Relaxed structures: amorphous SiO2/HfO2 with an oxide layer of 50% Li and 50% Ra

Each slab has the added oxide between SiO2 below and HfO2 above. Learned potentials melted, quenched and relaxed it. DFT then relaxed only its middle, for up to 12 steps.

A slab (Hf24Li4O102Ra4Si24), relaxed in r2SCAN:
158
Lattice="10.5 0 0 0 10.5 0 0 0 29" pbc="T T F"
O 10.183 8.895 5.219
O 0.717 1.18 5.442
O 9.416 6.224 5.49
O 10.373 3.712 5.568
O 7.665 4.291 5.84
O 4.187 0.811 5.937
Si 0.645 10.102 5.914
O 5.076 3.48 5.982
Si 9.2 7.764 5.985
O 7.568 8.087 6.039
O 2.51 2.918 6.119
Si 9.216 4.729 6.144
O 2.205 9.547 6.07
Si 0.905 2.618 6.245
O 4.89 8.663 6.392
Si 3.995 2.358 6.511
O 5.842 6.102 6.549
Si 6.223 4.49 6.587
Si 3.746 9.859 6.61
Si 6.169 7.696 6.848
O 10.27 10.38 7.247
O 9.73 7.758 7.52
O 9.373 4.705 7.774
O 0.59 2.769 7.865
O 4.166 2.169 8.131
O 6.368 3.982 8.115
O 3.679 10.112 8.23
Si 9.988 9.17 8.261
O 6.127 0.39 8.412
O 6.428 7.874 8.471
Si 10.389 3.931 8.787
Si 4.596 0.791 8.893
O 0.977 9.071 8.881
O 8.571 9.499 8.938
O 0.779 5.051 9.548
Si 7.224 10.176 9.488
Si 6.615 4.649 9.667
O 9.819 2.891 9.947
Si 5.728 7.697 9.904
O 5.845 6.082 10.125
O 4.147 7.958 10.126
O 7.917 0.969 10.205
O 8.094 4.922 10.158
Li 9.308 6.472 10.379
O 4.492 1.097 10.498
O 6.476 9.081 10.507
Si 0.665 9.288 10.528
O 5.835 3.499 10.559
O 0.041 0.346 10.697
Si 9.388 1.507 10.671
O 10.147 8.175 10.997
Si 1.173 5.24 11.153
O 2.3 6.431 11.321
O 2.134 9.147 11.308
Si 5.188 2.318 11.402
Si 3.137 7.814 11.383
Li 9.076 4.137 11.538
O 1.817 3.81 11.561
O 10.327 5.564 11.938
O 8.919 2.143 12.131
Li 3.173 0.145 12.178
O 6.266 1.587 12.347
O 4.062 2.869 12.411
Li 10.155 7.328 12.675
O 4.058 7.929 12.717
O 1.911 1.435 12.844
Si 2.445 2.967 12.798
Si 7.731 1.356 12.954
O 8.155 10.292 12.956
O 10.452 9.239 13.924
Si 8.822 9.353 14.125
O 3.132 9.94 14.055
O 2.345 3.716 14.188
O 8.106 7.948 14.31
Si 3.908 8.525 14.312
Hf 1.261 0.239 14.382
O 7.665 1.935 14.477
Ra 4.495 5.218 14.522
O 10.237 1.561 14.616
O 3.006 7.413 15.034
O 5.342 8.769 15.032
Si 8.866 1.335 15.439
O 8.547 10.205 15.522
Hf 7.034 7.901 16.147
O 1.632 0.577 16.283
Ra 1.146 3.374 16.514
O 5.871 6.359 16.468
O 8.954 1.943 16.88
O 8.592 6.918 16.893
O 3.564 4.72 16.983
Ra 4.885 0.491 17.133
Ra 1.422 7.06 17.113
O 6.822 9.152 17.774
O 10.003 4.788 18.235
Hf 4.922 5.548 18.162
O 2.888 9.46 18.19
Hf 1.49 0.419 18.349
O 6.723 4.308 18.296
O 10.207 9.825 18.315
O 6.859 1.473 18.487
O 2.75 2.003 18.516
Hf 8.179 5.818 18.519
Hf 8.76 0.976 18.704
O 3.675 6.967 18.779
O 0.136 1.947 18.867
O 6.382 6.786 19.107
O 8.706 7.541 19.602
O 1.244 7.582 19.719
Hf 6.813 8.597 19.699
Hf 6.576 2.956 19.832
Hf 10.144 3.684 19.883
Hf 3.123 8.458 19.898
Hf 10.206 8.715 20.031
O 4.941 1.879 20.104
O 8.518 2.393 20.112
O 4.729 4.45 20.056
Hf 3.319 2.946 20.175
O 4.982 9.316 20.236
O 1.545 4.147 20.324
O 1.494 10.136 20.32
O 8.402 10.052 20.255
O 8.506 4.911 20.352
O 3.201 1.35 21.908
O 6.701 1.347 21.908
O 10.207 1.352 21.909
O 3.2 6.599 21.906
O 6.704 6.596 21.904
O 10.212 6.602 21.907
O 3.198 4.072 22.104
O 6.7 4.069 22.101
O 10.201 4.072 22.101
O 3.203 9.322 22.107
O 6.701 9.32 22.102
O 10.204 9.322 22.106
Hf 1.45 5.189 22.39
Hf 4.949 5.184 22.386
Hf 8.45 5.184 22.389
Hf 1.452 10.437 22.394
Hf 4.951 10.436 22.393
Hf 8.451 10.434 22.393
Hf 3.197 2.599 23.493
Hf 6.698 2.598 23.493
Hf 10.201 2.601 23.493
Hf 3.202 7.848 23.493
Hf 6.701 7.846 23.491
Hf 10.204 7.85 23.495
O 1.451 1.308 23.866
O 4.949 1.303 23.866
O 8.447 1.303 23.864
O 1.447 3.75 23.919
O 4.95 3.744 23.914
O 8.449 3.745 23.915
O 1.451 6.556 23.867
O 4.952 6.551 23.86
O 8.452 6.553 23.86
O 1.453 8.998 23.923
O 4.953 8.993 23.918
O 8.45 8.994 23.919

A slab (Hf24Li4O102Ra4Si24), relaxed in r2SCAN:
158
Lattice="10.5 0 0 0 10.5 0 0 0 29" pbc="T T F"
O 1.71 0.561 5.261
O 2.025 3.406 5.388
O 9.518 6.581 5.641
O 8.828 3.955 5.7
O 2.77 6.049 5.651
O 10.242 9.147 5.735
O 4.935 7.755 5.764
O 2.35 8.626 5.769
Si 1.447 2 5.982
O 10.325 1.927 6.105
Si 1.227 9.735 6.104
O 7.623 1.511 6.21
Si 3.375 7.465 6.219
O 7.717 8.217 6.315
Si 2.111 4.739 6.365
Si 9.323 7.994 6.423
Si 8.882 2.516 6.477
Si 9.522 5.212 6.483
Si 6.15 8.318 6.735
O 5.924 9.937 6.828
O 0.576 4.932 6.863
Si 6.875 0.625 7.376
O 2.175 1.933 7.439
O 3.033 4.495 7.66
O 1.116 10.161 7.694
O 3.365 7.484 7.845
O 8.635 5.38 7.851
O 9.944 7.774 7.929
O 8.842 2.826 8.074
O 5.944 7.46 8.115
O 8.086 10.448 8.221
O 5.98 1.523 8.368
Si 1.67 0.915 8.591
Si 8.258 4.146 8.826
Si 4.543 7.228 8.934
O 6.67 3.954 9.049
Si 3.348 4.518 9.263
O 0.545 1.692 9.395
Si 5.716 2.704 9.446
O 4.176 3.136 9.471
O 4.398 5.757 9.529
Si 10.147 7.953 9.515
O 2.599 0.145 9.708
Si 8.23 10.304 9.835
O 1.159 8.373 9.97
O 4.532 8.371 10.062
O 9.102 8.998 10.101
O 8.767 4.378 10.328
O 2.185 4.631 10.336
O 9.956 6.6 10.383
O 6.844 10.177 10.61
O 8.943 1.017 10.664
Si 1.887 9.607 10.775
Si -0.001 1.374 10.872
O 6.013 2.152 10.932
Li 1.284 6.106 10.873
Si 8.979 5.644 11.319
O 0.748 0.046 11.494
Si 4.508 8.867 11.607
Si 6.179 0.734 11.696
O 0.291 2.671 11.724
O 7.664 6.407 11.842
Li 2.069 3.569 11.918
O 2.859 8.877 11.854
O 4.783 10.439 11.914
O 5.493 7.91 12.448
O 9.965 5.098 12.47
Li 8.468 10.3 12.942
O 7.043 0.96 13.006
Si 10.317 3.562 13.049
Si 7.015 7.45 12.991
O 8.005 8.644 13.29
O 9.051 2.888 13.718
O 1.217 3.739 13.804
O 6.723 6.648 14.361
Hf 7.073 2.212 14.723
O 5.205 2.024 15.057
O 6.975 4.184 15.199
Si 6.679 5.685 15.701
Ra 3.278 4.115 15.837
O 8.054 1.223 16.082
Ra 9.812 4.033 16.156
Ra 8.321 8.845 16.244
O 5.227 5.962 16.39
O 1.389 5.772 16.691
O 7.934 6.089 16.655
Li 2.257 8.591 16.963
Ra 4.742 0.968 17.458
O 2.444 10.087 17.963
O 2.472 2.415 18.082
O 6.876 10.164 18.075
O 9.967 10.292 18.146
O 6.847 2.499 18.216
O 10.007 2.362 18.294
O 2.956 7.534 18.251
O 9.916 7.598 18.315
O 6.543 7.661 18.315
O 9.825 5.107 18.446
Hf 4.781 6.488 18.436
Hf 8.265 1.065 18.513
O 3.58 4.896 18.613
Hf 1.086 6.262 18.551
Hf 1.11 0.945 18.677
Hf 8.107 6.213 18.834
O 6.254 5.196 18.936
Hf 2.881 3.461 19.788
Hf 2.944 8.935 19.817
Hf 6.487 9.051 19.812
O 4.676 9.957 19.778
Hf 6.594 3.488 19.894
Hf 9.979 3.665 19.908
O 1.267 4.752 19.93
Hf 9.961 8.945 19.873
O 8.276 10.12 20.106
O 4.722 2.631 20.242
O 1.196 10.095 20.184
O 1.188 2.23 20.34
O 8.284 2.229 20.317
O 8.257 4.752 20.26
O 4.695 7.432 20.28
O 1.22 7.557 20.281
O 8.232 7.564 20.337
O 2.973 3.439 21.989
O 6.474 3.447 21.994
O 9.967 3.443 21.983
O 2.982 8.688 21.984
O 6.489 8.695 21.988
O 9.973 8.689 21.979
O 2.981 0.912 22.176
O 6.479 0.916 22.184
O 9.975 0.916 22.173
O 2.979 6.16 22.185
O 6.478 6.167 22.191
O 9.977 6.161 22.181
Hf 1.226 2.028 22.462
Hf 4.729 2.031 22.475
Hf 8.226 2.035 22.468
Hf 1.228 7.274 22.466
Hf 4.729 7.279 22.473
Hf 8.231 7.282 22.47
Hf 2.974 4.69 23.577
Hf 6.476 4.697 23.581
Hf 9.974 4.691 23.573
Hf 2.98 9.942 23.567
Hf 6.484 9.944 23.573
Hf 9.979 9.943 23.563
O 1.219 3.394 23.938
O 8.227 3.401 23.946
O 1.228 8.646 23.932
O 4.734 8.647 23.943
O 8.238 8.651 23.945
O 1.229 0.588 23.988
O 4.729 0.588 23.997
O 8.232 0.594 23.995
O 4.721 3.397 23.951
O 1.226 5.837 24
O 4.723 5.84 24.005
O 8.228 5.845 24.002

A slab (Hf24Li4O102Ra4Si24), relaxed in r2SCAN:
158
Lattice="10.5 0 0 0 10.5 0 0 0 29" pbc="T T F"
O 8.546 9.016 5.219
O 9.991 1.163 5.416
O 8.214 6.169 5.448
O 1.482 3.083 5.844
O 9.409 3.753 5.861
O 6.736 4.058 6.044
Si 7.879 7.685 5.982
Si 9.007 10.452 5.97
O 2.165 5.665 6.128
O 6.249 7.796 6.137
O 7.59 0.715 6.187
Si 10.462 2.546 6.205
Si 8.198 4.75 6.291
O 3.49 7.952 6.431
O 4.088 3.887 6.465
Si 2.477 4.132 6.612
O 5.176 10.099 6.653
Si 4.969 8.501 6.875
Si 2.273 7.023 7.026
Si 5.566 3.624 7.093
O 0.841 7.789 7.075
Si 6.334 0.602 7.205
O 9.816 9.944 7.295
O 5.664 2.043 7.405
O 8.616 7.689 7.42
O 10.492 2.224 7.787
Si 10.016 8.405 7.796
O 8.33 4.993 7.908
O 2.137 4.033 8.197
O 5.89 4.426 8.492
O 4.992 8.235 8.464
O 6.987 0.029 8.57
O 2.608 6.528 8.551
Si 7.31 4.896 9.172
O 1.222 0.465 9.322
Si 0.012 1.548 9.251
O 10.413 8.536 9.349
Si 2.598 5.103 9.411
O 2.556 8.824 9.402
Li 3.559 2.443 9.465
O 9.204 0.726 9.657
Si 4.133 8.767 9.717
Si 1.16 9.431 9.896
Si 7.694 0.31 9.983
O 3.88 4.277 10.017
O 6.851 6.254 10.008
O 4.466 10.306 10.134
O 7.93 3.893 10.246
O 0.232 2.639 10.423
O 6.967 1.564 10.659
O 1.664 5.288 10.709
O 4.506 7.668 10.809
O 7.607 9.573 10.982
O 4.367 2.176 11.127
Si 5.813 6.747 11.222
Si 7.434 2.898 11.433
O 1.034 9.399 11.493
Si 4.412 0.61 11.569
Si 4.566 3.89 11.61
O 5.122 5.465 11.857
Si 10.401 2.596 12.034
O 6.136 3.378 12.244
O 3.003 0.407 12.341
O 8.777 2.622 12.322
Si 1.847 4.894 12.329
O 6.515 7.727 12.316
Si 6.877 9.338 12.454
O 5.556 10.392 12.473
O 3.207 3.964 12.553
O 0.5 1.231 12.666
O 0.575 3.901 12.672
Si 1.483 10.431 12.694
Li 1.864 7.893 13.183
O 1.838 6.14 13.275
O 7.709 9.652 13.741
O 1.483 9.546 13.992
Ra 7.009 1.492 15.286
Ra 9.643 8.494 15.362
Li 10.378 4.671 15.752
Ra 3.147 5.085 15.789
Li 5.59 8.372 15.784
Ra 2.709 0.865 15.908
O 0.839 3.186 16.216
O 5.462 10.153 16.183
O 5.002 2.844 16.399
O 0.065 6.32 16.397
O 4.887 6.896 16.476
O 0.151 10.437 16.565
O 6.975 1.365 18.005
Hf 0.532 3.13 18.134
O 4.275 4.821 18.137
O 6.84 8.285 18.059
O 9.531 8.393 18.076
Hf 5.711 10.091 18.139
O 1.735 1.364 18.203
O 6.746 4.907 18.16
O 1.663 4.954 18.186
O 1.509 8.299 18.211
Hf 5.456 3.124 18.287
Hf 0.223 6.579 18.34
Hf 5.441 6.624 18.317
Hf 0.258 10.121 18.45
O 9.569 4.494 18.509
O 4.425 1.105 18.584
O 9.714 1.67 18.705
O 4.297 8.815 18.674
Hf 8.163 8.328 19.636
Hf 8.079 1.237 19.722
Hf 2.958 4.881 19.726
Hf 8.024 4.976 19.697
Hf 2.896 1.511 19.797
O 4.04 6.606 19.848
O 9.271 6.62 19.828
Hf 2.764 8.231 19.751
O 4.133 3.162 19.942
O 9.287 10.043 19.94
O 1.557 3.127 20.145
O 7.087 3.084 20.123
O 6.748 10.113 20.104
O 1.52 6.567 20.204
O 6.782 6.638 20.172
O 1.819 10.128 20.161
O 2.745 1.351 21.847
O 2.744 4.855 21.849
O 2.746 8.354 21.847
O 7.997 1.353 21.855
O 7.994 4.856 21.855
O 7.997 8.352 21.854
O 0.218 1.358 22.046
O 5.47 1.36 22.046
O 0.216 4.858 22.044
O 5.469 4.859 22.047
O 0.219 8.357 22.046
O 5.47 8.36 22.048
Hf 1.332 3.109 22.331
Hf 6.584 3.109 22.338
Hf 1.333 6.608 22.332
Hf 6.584 6.609 22.34
Hf 1.334 10.108 22.332
Hf 6.585 10.109 22.339
Hf 3.997 1.357 23.432
Hf 9.249 1.357 23.439
Hf 3.997 4.858 23.433
Hf 9.249 4.857 23.438
Hf 3.997 8.358 23.433
Hf 9.249 8.357 23.438
O 2.702 3.106 23.802
O 7.954 3.109 23.811
O 2.704 6.609 23.803
O 7.954 6.609 23.814
O 2.704 10.106 23.805
O 7.955 10.105 23.812
O 5.143 3.108 23.86
O 10.395 3.109 23.86
O 5.144 6.608 23.861
O 10.397 6.607 23.858
O 5.144 10.11 23.86
O 10.396 10.109 23.858

A slab (Hf24Li4O102Ra4Si24), relaxed in r2SCAN:
158
Lattice="10.5 0 0 0 10.5 0 0 0 29" pbc="T T F"
O 1.194 2.421 5.214
O 9.444 0.815 5.573
O 3.773 2.955 5.639
O 1.853 4.984 5.596
O 1.628 7.661 5.692
O 5.391 8.342 5.848
Si 2.246 3.444 5.932
O 3.962 6.274 5.918
O 7.312 9.922 5.872
O 5.031 0.62 5.988
Si 0.433 1.247 6.036
O 1.341 10.381 5.993
O 9.752 8.802 6.162
Si 2.404 6.354 6.287
O 6.418 5.698 6.419
Si 0.856 8.887 6.43
Si 8.786 10.09 6.425
Si 4.861 2.137 6.546
Si 5.823 9.786 6.461
O 6.269 3.005 6.558
Si 5.295 6.881 6.561
Si 6.443 4.4 7.411
O 0.125 1.775 7.539
O 2.088 3.343 7.53
O 2.34 6.485 7.916
O 1.108 8.76 8.028
O 8.699 10.322 8.041
O 4.353 1.982 8.097
O 5.719 9.681 8.09
O 5.27 7.155 8.163
O 5.158 4.375 8.406
O 7.704 4.504 8.442
Si 0.986 2.712 8.519
Si 1.553 7.498 8.929
Si 5.941 8.342 9.019
O 0.121 3.906 9.166
Si 4.642 3.095 9.274
O 0.25 6.639 9.327
O 7.532 8.3 9.275
Li 4.499 0.218 9.391
Si 8.369 9.704 9.471
O 1.493 1.764 9.695
Si 7.87 4.433 10.077
Si 0.132 5.221 10.088
O 7.397 0.306 10.172
O 5.804 2.41 10.186
O 3.448 3.288 10.329
O 2.268 8.024 10.291
O 8.287 2.86 10.404
O 5.174 8.612 10.401
O 9.644 9.418 10.378
O 9.148 5.253 10.702
O 3.595 0.668 10.822
Si 7.17 1.784 10.776
O 6.649 5.066 10.827
Si 2.612 1.882 10.891
O 1.379 5.093 11.095
Li 5.464 4.078 11.764
Li 7.868 6.346 11.947
Si 2.146 8.408 11.883
Si 5.144 8.635 12.046
Si 9.724 9.023 11.977
O 1.827 2.158 12.288
O 0.863 9.371 12.253
O 7.063 1.615 12.392
O 3.754 5.346 12.399
O 9.148 7.648 12.386
O 3.586 8.911 12.447
Si 2.124 5.476 12.462
O 5.592 7.201 12.648
O 6.267 9.656 12.572
O 8.96 10.308 12.738
O 1.829 7.061 12.757
Li 0.326 0.899 12.963
Si 7.391 0.183 13.132
Si 4.972 5.879 13.403
O 6.021 4.699 13.486
O 1.598 4.631 13.702
Hf 2.104 2.679 14.294
O 3.626 1.564 14.483
O 7.286 0.386 14.709
O 0.486 1.653 14.875
O 4.481 6.251 14.912
Ra 5.847 2.782 15.279
O 5.575 8.728 15.694
Ra 1.72 6.403 15.792
O 2.803 3.703 15.985
O 7.843 7.489 16.174
Hf 7.4 9.401 16.229
Hf 5.937 6.8 16.293
Ra 3.354 10.15 16.311
O 8.548 3.164 16.414
Hf 9.809 1.663 16.555
O 9.176 10.344 16.789
O 6.333 5.064 17.53
O 1.644 8.384 17.607
O 1.009 1.892 17.701
O 6.451 2.099 17.86
Hf 2.566 3.319 17.876
O 1.361 5.023 17.916
O 4.939 7.195 17.901
O 3.759 1.703 18.101
O 6.8 9.259 18.081
Hf 7.715 3.689 18.229
O 9.1 2.044 18.762
O 9.017 5.169 18.885
O 3.778 9.719 18.955
O 3.953 4.062 19.122
Ra 9.051 8.412 19.211
Hf 5.279 1.911 19.388
Hf 5.073 5.685 19.413
Hf 2.261 8.539 19.4
Hf 0.309 5.222 19.539
Hf 5.409 8.777 19.477
Hf 0.266 1.64 19.606
O 1.167 3.397 20.015
O 6.46 3.61 19.987
O 3.724 7.165 19.952
O 1.065 10.339 19.981
O 6.136 0.146 20.104
O 0.896 7.052 20.051
O 6.524 7.061 20.075
O 5.106 1.785 21.695
O 10.356 1.786 21.693
O 5.105 5.288 21.694
O 10.355 5.288 21.692
O 5.105 8.786 21.692
O 10.355 8.788 21.692
O 2.384 1.779 21.89
O 7.633 1.78 21.89
O 2.384 5.278 21.889
O 7.634 5.278 21.891
O 2.383 8.779 21.889
O 7.633 8.779 21.889
Hf 1.27 0.029 22.178
Hf 6.52 0.029 22.177
Hf 1.271 3.529 22.177
Hf 6.521 3.531 22.179
Hf 1.271 7.029 22.175
Hf 6.521 7.029 22.178
Hf 3.856 1.778 23.279
Hf 9.107 1.78 23.279
Hf 3.856 5.278 23.279
Hf 9.107 5.279 23.277
Hf 3.857 8.778 23.277
Hf 9.107 8.779 23.278
O 5.152 0.031 23.65
O 10.402 3.534 23.648
O 10.402 7.034 23.648
O 2.711 0.028 23.703
O 7.961 0.029 23.702
O 10.402 0.034 23.651
O 2.71 3.528 23.704
O 5.151 3.533 23.65
O 7.961 3.529 23.706
O 2.711 7.028 23.702
O 5.152 7.034 23.651
O 7.962 7.029 23.703

A slab (Hf24Li4O102Ra4Si24), relaxed in r2SCAN:
158
Lattice="10.5 0 0 0 10.5 0 0 0 29" pbc="T T F"
O 4.05 3.231 5.417
O 6.595 4.036 5.489
O 1.349 4.02 5.669
O 7.47 6.649 5.68
O 6.12 1.372 5.826
O 5.039 7.69 5.835
O 3.249 5.728 5.899
Si 5.555 2.891 6.001
O 6.96 9.418 6.036
Si 2.902 4.169 6.149
O 9.084 4.483 6.088
Si 7.578 5.099 6.254
Si 6.583 7.89 6.316
O 8.576 0.774 6.508
Si 0.034 3.964 6.654
Si 3.808 7.034 6.664
Si 7.029 0.372 6.762
O 2.605 8.134 6.773
O 0.008 2.388 7.041
O 0.534 10.145 7.005
Si 9.966 0.881 7.318
O 5.448 2.96 7.608
O 2.979 3.756 7.74
Si 1.488 8.949 7.659
O 0.316 5.029 7.845
O 6.995 5.216 7.789
O 6.71 7.757 7.94
O 4.504 6.445 8.038
O 0.514 7.755 8.215
O 6.599 0.377 8.387
Si 6.077 6.374 8.507
Si 4.164 3.02 8.565
O 2.411 9.719 8.745
O 9.461 0.794 8.848
Si 0.559 6.25 8.856
O 3.743 1.508 8.973
Si 6.336 9.699 9.449
Si 3.391 0.097 9.686
O 1.933 6.084 9.694
O 4.796 9.663 9.765
O 4.219 3.919 9.902
O 9.844 6.109 9.892
O 5.945 6.419 10.068
Si 10.021 1.099 10.399
Li 1.754 3.725 10.435
O 7.373 8.989 10.386
O 0.523 2.324 10.543
O 8.365 4.038 10.488
O 6.219 2.668 10.792
O 0.045 10.138 10.957
O 8.556 1.423 11.097
Si 9.12 5.329 11.118
O 2.941 0.393 11.173
Si 7.753 2.793 11.33
Si 4.973 3.568 11.318
Si 2.12 6.476 11.312
O 8.015 6.422 11.55
Si 5.212 6.555 11.533
O 3.671 7.043 11.456
O 1.044 7.68 11.626
Si 7.669 7.971 11.743
O 2.055 5.031 12.034
O 5.245 5.002 12.066
Si 0.137 9.005 12.133
O 4.052 2.651 12.221
O 6.105 7.735 12.264
O 9.948 4.902 12.395
O 9.018 8.58 12.38
Si 3.191 1.249 12.577
O 7.584 3.129 12.891
O 1.854 1.931 13.137
Hf 0.698 3.559 13.326
O 0.78 9.522 13.484
O 4.053 0.407 13.591
Li 3.171 5.027 13.644
Li 5.818 0.601 14.043
O 7.822 0.737 13.989
Si 8.155 2.314 14.212
O 9.738 2.63 14.287
O 1.512 4.411 14.795
O 3.755 6.01 14.987
O 7.017 8.393 15.121
Ra 8.842 6.452 15.353
O 7.337 2.84 15.477
Hf 0.793 9.325 15.506
Ra 4.484 8.553 15.61
O 1.074 7.364 15.673
Hf 7.668 10.121 15.712
O 9.48 9.207 15.79
O 5.857 0.335 15.935
Ra 3.761 2.099 15.944
Hf 2.368 5.792 16.26
O 1.209 0.431 16.613
Li 0.022 1.999 16.975
O 7.073 5.027 17.058
O 8.287 0.844 17.398
O 2.964 4.206 17.42
Hf 7.432 3.028 17.472
O 9.393 3.653 17.518
O 3.038 7.218 17.462
O 3.545 0.157 17.559
O 8.615 7.382 17.783
O 5.544 2.864 18.173
O 5.628 7.96 18.304
Hf 6.919 6.364 18.439
Hf 2.038 0.313 18.726
O 0.365 1.736 18.919
O 0.312 9.454 18.851
Ra 5.652 0.145 19.034
O 0.277 5.9 18.962
Hf 3.981 3.909 19.132
Hf 9.296 0.516 19.171
O 5.287 5.54 19.23
Hf 3.914 7.271 19.197
Hf 9.854 7.713 19.235
Hf 9.941 4.187 19.308
O 3.012 2.087 19.631
O 8.186 2.229 19.63
O 8.283 5.46 19.702
O 2.981 9.123 19.706
O 8.33 9.205 19.735
O 2.884 5.584 19.789
O 4.234 0.393 21.349
O 9.483 0.394 21.343
O 9.481 3.89 21.345
O 4.229 7.387 21.344
O 9.479 7.389 21.338
O 4.232 3.889 21.35
O 1.704 0.392 21.543
O 6.951 0.388 21.54
O 1.702 3.89 21.544
O 6.951 3.887 21.543
O 1.698 7.39 21.533
O 6.949 7.389 21.532
Hf 2.818 2.142 21.834
Hf 8.067 2.139 21.827
Hf 2.815 5.641 21.828
Hf 8.065 5.639 21.822
Hf 2.815 9.139 21.825
Hf 8.065 9.138 21.82
Hf 0.229 0.389 22.931
Hf 5.48 0.386 22.934
Hf 0.226 3.89 22.933
Hf 5.479 3.888 22.935
Hf 0.226 7.389 22.925
Hf 5.478 7.387 22.928
O 4.181 2.142 23.314
O 9.43 2.142 23.305
O 4.18 5.642 23.305
O 6.623 5.64 23.349
O 9.428 5.645 23.301
O 1.373 9.136 23.35
O 4.181 9.138 23.3
O 6.625 9.135 23.35
O 9.43 9.14 23.295
O 1.372 2.14 23.358
O 6.624 2.136 23.354
O 1.371 5.642 23.352

A slab (Hf24Li4O102Ra4Si24), relaxed in r2SCAN:
158
Lattice="10.5 0 0 0 10.5 0 0 0 29" pbc="T T F"
O 5.556 5.339 5.387
O 2.915 6.08 5.414
O 3.831 10.454 5.426
O 4.749 7.971 5.508
O 6.627 9.704 5.53
O 1.243 9.675 5.661
O 7.293 3.114 5.939
Si 4.431 6.442 5.893
O 9.223 9.119 5.929
O 1.045 4.351 6.048
O 0.517 7.113 6.046
Si 5.069 9.499 5.966
Si 2.395 0.167 6.225
O 1.891 1.73 6.279
Si 1.555 5.878 6.303
O 9.864 2.401 6.351
Si 6.113 4.17 6.386
Si 0.204 8.68 6.438
Si 7.862 9.688 6.607
Si 0.844 2.901 6.784
Si 8.362 2.306 6.917
O 4.822 3.277 6.858
O 8.015 0.734 7.096
O 4.457 6.346 7.507
O 5.171 9.845 7.565
O 6.718 4.893 7.724
O 2.683 10.059 7.711
O 7.599 8.615 7.822
O 1.917 5.953 7.885
O 0.293 8.938 8.045
Si 4.509 2.993 8.437
O 8.348 3.036 8.387
O 0.941 3.118 8.398
Si 4.021 10.445 8.547
O 3.85 1.557 8.636
Si 3.371 5.82 8.569
Si 7.117 3.914 8.968
O 3.652 4.265 8.987
O 0.169 0.921 9.162
O 5.887 2.924 9.335
Si 10.493 9.844 9.342
Si 7.529 9.101 9.444
Si 0.637 2.351 9.764
O 8.984 9.662 9.826
O 6.329 10.05 9.903
O 3.502 6.639 9.967
O 3.692 9.745 10.019
O 7.751 4.721 10.179
O 7.408 7.831 10.543
O 1.015 9.349 10.468
O 2.034 2.175 10.615
O 10.188 3.211 10.705
Li 5.213 8.681 10.707
Li 5.879 1.235 10.784
Si 2.452 9.504 11.129
O 1.481 5.536 11.352
Si 2.719 6.51 11.428
Si 7.407 4.719 11.732
O 5.808 4.949 11.762
Si 2.925 1.763 11.936
O 4.503 1.859 11.867
O 2.705 8.097 11.863
Si 7.502 7.555 12.135
O 2.521 0.179 12.224
Hf 0.731 3.851 12.332
O 8.107 6.049 12.403
O 7.734 3.41 12.565
O 3.658 5.967 12.643
O 5.892 7.483 12.579
Si 5.227 5.953 12.896
O 2.333 2.765 13.092
O 10.04 2.205 13.217
O 8.287 8.523 13.162
Si 8.52 2.433 13.629
O 0.019 4.833 13.76
O 7.535 1.171 13.944
Li 9.022 5.643 14.248
O 5.673 5.491 14.335
Ra 4.934 2.868 14.467
Si 9.022 8.663 14.646
O 0.098 8.947 14.557
O 8.445 3.049 15.171
O 8.714 7.212 15.427
O 8.229 9.682 15.634
Ra 0.699 3.053 15.709
O 3.068 4.325 15.735
Ra 5.789 7.711 15.677
Hf 7.98 1.183 16.018
Hf 1.456 9.167 16.046
O 1.747 0.45 16.45
O 3.134 8.101 16.459
O 6.379 1.44 17.005
O 9.345 1.718 17.442
O 0.102 8.565 17.381
Hf 3.439 4.392 17.544
O 10.207 5.595 17.542
Hf 9.046 7.155 17.453
O 4.213 2.565 17.7
O 4.946 5.754 17.751
O 5.399 8.838 18.05
O 7.465 6.313 18.176
O 1.696 3.732 18.359
Hf 3.603 7.843 18.392
O 2.489 6.139 18.766
O 8.43 8.732 18.807
Hf 5.73 2.044 18.91
O 2.139 9.033 18.98
Ra 2.295 1.281 19.131
O 7.249 3.446 19.089
Hf 0.665 5.232 19.198
Hf 8.89 2.093 19.279
Hf 6.203 5.361 19.293
O 7.398 0.728 19.37
Hf 0.131 9 19.362
Hf 6.629 9.394 19.45
O 4.929 0.359 19.857
O 10.126 0.385 19.883
O 9.996 3.7 19.92
O 4.752 3.897 19.862
O 4.929 7.053 19.95
O 10.253 7.107 19.851
Li 3.624 5.511 20.004
O 0.959 2 21.535
O 6.209 2 21.532
O 0.96 5.5 21.537
O 6.21 5.501 21.534
O 0.963 8.995 21.539
O 6.211 8.998 21.535
O 3.682 2.008 21.728
O 8.932 1.999 21.727
O 3.681 5.51 21.73
O 8.933 5.503 21.73
O 3.682 9.005 21.73
O 8.934 8.999 21.73
Hf 4.798 0.256 22.016
Hf 10.048 0.25 22.017
Hf 4.797 3.758 22.016
Hf 10.047 3.751 22.017
Hf 4.8 7.257 22.019
Hf 10.052 7.251 22.022
Hf 2.212 2.006 23.118
Hf 7.46 1.999 23.117
Hf 2.212 5.506 23.122
Hf 7.463 5.5 23.119
Hf 2.215 9.004 23.123
Hf 7.463 8.999 23.119
O 8.607 0.25 23.541
O 0.917 0.256 23.492
O 3.358 0.257 23.541
O 6.165 0.254 23.491
O 8.607 3.748 23.54
O 0.916 3.756 23.492
O 3.358 3.757 23.543
O 6.166 3.754 23.491
O 0.921 7.251 23.498
O 3.364 7.258 23.549
O 6.17 7.251 23.493
O 8.612 7.251 23.547
